Crystal record: La4Y4SnGe3S2 (Amm2)

La4Y4SnGe3S2 was derived from La2Y2Sn2O (I4/mmm; itself a constructed crystal) by replacing 75% of the Sn by Ge in an ordered pattern, then replacing O by S.

We optimised the atoms and lattice with plane-wave r2SCAN in VASP, keeping the symmetry. For comparison we relaxed it with PBEsol (VASP) and the machine-learned potential MACE-MPA-0.

Computing times, on virtual CPUs of a shared AMD EPYC server
Method | k-points | One run
r2SCAN (VASP) | 5×5×5 | 25 min on 16 CPUs
PBEsol (VASP) | 5×5×5 | 3.3 min on 16 CPUs
MACE-MPA-0 | n/a | under 1 s on 1 CPU
One run is the wall time to compute the 14-atom cell from scratch, at fixed geometry with those k-points, plus any analysis of its bands, orbitals and charges, which differs between methods.

A machine-learned potential finds that this structure, once disturbed, distorts and gains at least 84 meV per atom. The formation energy's elemental references include the S8 molecule. The density of states is a broadened average over interpolated bands, and can be 20% or more from the value at the Fermi level itself.

Property | r2SCAN | PBEsol | MACE-MPA-0
Formation energy (eV/atom) | −1.124 | −1.001 | −0.978
Volume per atom (Å³) | 29.20 | 28.17 | 29.47
Density of states within 0.4 eV of E_F (states/eV per atom) | 0.64 | 0.69 | n/a

It has no band gap in r2SCAN, and the states at the Fermi level are mainly La d and Y d. r2SCAN-L in the program VASP has no result, as it failed a test of convergence.

At 0 K, MACE-MPA-0 finds it unstable, with imaginary vibration at the zone centre (down to 55i cm⁻¹).

The crystal is orthorhombic (Amm2). Its primitive cell in POSCAR format:
La4Y4SnGe3S2
1.0
5.0075 5.0075 0
5.0091 -5.0091 0
-2.5038 -2.5038 -8.1484
S Y Ge Sn La
2 4 3 1 4
Direct
0.9978 0 0.9956
0.4928 0.5 0.9855
0.7531 0.2467 0.0131
0.26 0.7533 0.0131
0.7531 0.7533 0.0131
0.26 0.2467 0.0131
0.6278 0 0.2556
0.1255 0.5 0.251
0.3706 0 0.7412
0.8688 0.5 0.7377
0.8229 0 0.6457
0.3204 0.5 0.6408
0.6703 0.5 0.3405
0.1771 0 0.3542